Relaxed crystal structures

Rb2PtBrCl3 (Amm2), relaxed in HSEsol:
{"group": "Amm2", "cell": {"a": 4.403, "b": 10.447, "c": 9.98}, "sites": [["Rb", "4d", 0, 0.2407, 0], ["Pt", "2b", 0.5, 0, 0.2511], ["Br", "2b", 0.5, 0, 0.493], ["Cl", "2b", 0.5, 0, 0.0205], ["Cl", "4e", 0.5, 0.2192, 0.2506]]}

RbAuBrCl2 (I4/mmm), relaxed in HSEsol:
{"group": "I4/mmm", "cell": {"a": 7.369, "c": 11.206}, "sites": [["Rb", "4d", 0, 0.5, 0.25], ["Au", "2a", 0, 0, 0], ["Au", "2b", 0, 0, 0.5], ["Cl", "8h", 0.2206, 0.2206, 0], ["Br", "4e", 0, 0, 0.2847]]}

CsSnBrCl2 (P4/mbm), relaxed in HSEsol:
{"group": "P4/mbm", "cell": {"a": 7.664, "c": 5.842}, "sites": [["Cs", "2c", 0, 0.5, 0.5], ["Sn", "2a", 0, 0, 0], ["Br", "2b", 0, 0, 0.5], ["Cl", "4g", 0.193, 0.693, 0]]}

Y4OsBrCl3 (P-1), relaxed in HSEsol:
{"group": "P-1", "cell": {"a": 8.462, "b": 8.622, "c": 6.45, "alpha": 90.96, "beta": 89.82, "gamma": 92.14}, "sites": [["Os", "2i", -0.0069, -0.0062, 0.2503], ["Y", "2i", 0.2632, 0.1025, 0.0144], ["Y", "2i", 0.9015, 0.2526, 0.0133], ["Y", "2i", 0.1127, 0.2568, 0.4933], ["Y", "2i", 0.2555, 0.8969, 0.4902], ["Br", "2i", 0.2033, 0.4305, 0.0987], ["Cl", "2i", 0.5851, 0.1796, 0.9023], ["Cl", "2i", 0.4265, 0.1762, 0.4036], ["Cl", "2i", 0.1748, 0.5893, 0.5994]]}

La4OsBrCl3 (P-1), relaxed in HSEsol:
{"group": "P-1", "cell": {"a": 9.054, "b": 9.217, "c": 6.678, "alpha": 91.14, "beta": 89.82, "gamma": 91.93}, "sites": [["Os", "2i", 0.998, 0.9985, 0.2504], ["La", "2i", 0.262, 0.1014, 0.0101], ["La", "2i", 0.903, 0.2516, 0.0092], ["La", "2i", 0.1117, 0.2565, 0.4984], ["La", "2i", 0.2543, 0.8977, 0.4941], ["Br", "2i", 0.1989, 0.4207, 0.0605], ["Cl", "2i", 0.594, 0.1738, 0.9354], ["Cl", "2i", 0.4158, 0.1735, 0.4377], ["Cl", "2i", 0.1671, 0.5971, 0.5652]]}

Sc4OsBrCl3 (P-1), relaxed in HSEsol:
{"group": "P-1", "cell": {"a": 7.957, "b": 8.151, "c": 6.083, "alpha": 91.18, "beta": 89.46, "gamma": 91.91}, "sites": [["Os", "2i", 0.9908, 0.9916, 0.2502], ["Sc", "2i", 0.2619, 0.1003, 0.0166], ["Sc", "2i", 0.9017, 0.2505, 0.018], ["Sc", "2i", 0.1093, 0.2547, 0.4904], ["Sc", "2i", 0.2552, 0.8992, 0.4854], ["Br", "2i", 0.2035, 0.4305, 0.1005], ["Cl", "2i", 0.5834, 0.1832, 0.8983], ["Cl", "2i", 0.4274, 0.1772, 0.4006], ["Cl", "2i", 0.1818, 0.591, 0.603]]}

La4RuBrCl3 (P-1), relaxed in HSEsol:
{"group": "P-1", "cell": {"a": 9.02, "b": 9.184, "c": 6.733, "alpha": 91.26, "beta": 89.69, "gamma": 91.96}, "sites": [["Ru", "2i", 0.998, 0.9988, 0.2503], ["La", "2i", 0.2625, 0.1014, 0.0106], ["La", "2i", 0.9033, 0.2514, 0.0093], ["La", "2i", 0.112, 0.2576, 0.4976], ["La", "2i", 0.2542, 0.8978, 0.494], ["Br", "2i", 0.1994, 0.4217, 0.0674], ["Cl", "2i", 0.5935, 0.1742, 0.9291], ["Cl", "2i", 0.4167, 0.1737, 0.4317], ["Cl", "2i", 0.1675, 0.5966, 0.5716]]}

Cs2Ag2BrCl5 (I4mm), no spin, relaxed in HSEsol:
{"group": "I4mm", "cell": {"a": 7.197, "c": 10.515}, "sites": [["Cs", "4b", 0, 0.5, 0.25], ["Ag", "2a", 0, 0, -0.0028], ["Ag", "2a", 0, 0, 0.5061], ["Cl", "8c", 0.2405, 0.2405, 0.0004], ["Br", "2a", 0, 0, 0.2684], ["Cl", "2a", 0, 0, 0.7336]]}

La4BrCl5 (Cm), relaxed in HSEsol:
{"group": "Cm", "cell": {"a": 15.657, "b": 4.157, "c": 10.728, "beta": 117.04}, "sites": [["La", "2a", 0.0948, 0, 0.9466], ["La", "2a", 0.9059, 0, 0.0531], ["La", "2a", 0.6407, 0, 0.2949], ["La", "2a", 0.3596, 0, 0.7054], ["Cl", "2a", 0.7309, 0, 0.117], ["Cl", "2a", 0.2705, 0, 0.885], ["Cl", "2a", 0.4492, 0, 0.2562], ["Cl", "2a", 0.5499, 0, 0.7415], ["Br", "2a", 0.1461, 0, 0.5111], ["Cl", "2a", 0.8409, 0, 0.4976]]}

La2BrCl2 (P-3m1), relaxed in HSEsol:
{"group": "P-3m1", "cell": {"a": 4.008, "c": 23.852}, "sites": [["La", "2d", "1/3", "2/3", 0.0623], ["Br", "2c", 0, 0, 0.144], ["Cl", "2d", "1/3", "2/3", 0.2855], ["La", "2c", 0, 0, 0.358], ["Cl", "2d", "1/3", "2/3", 0.4304]]}
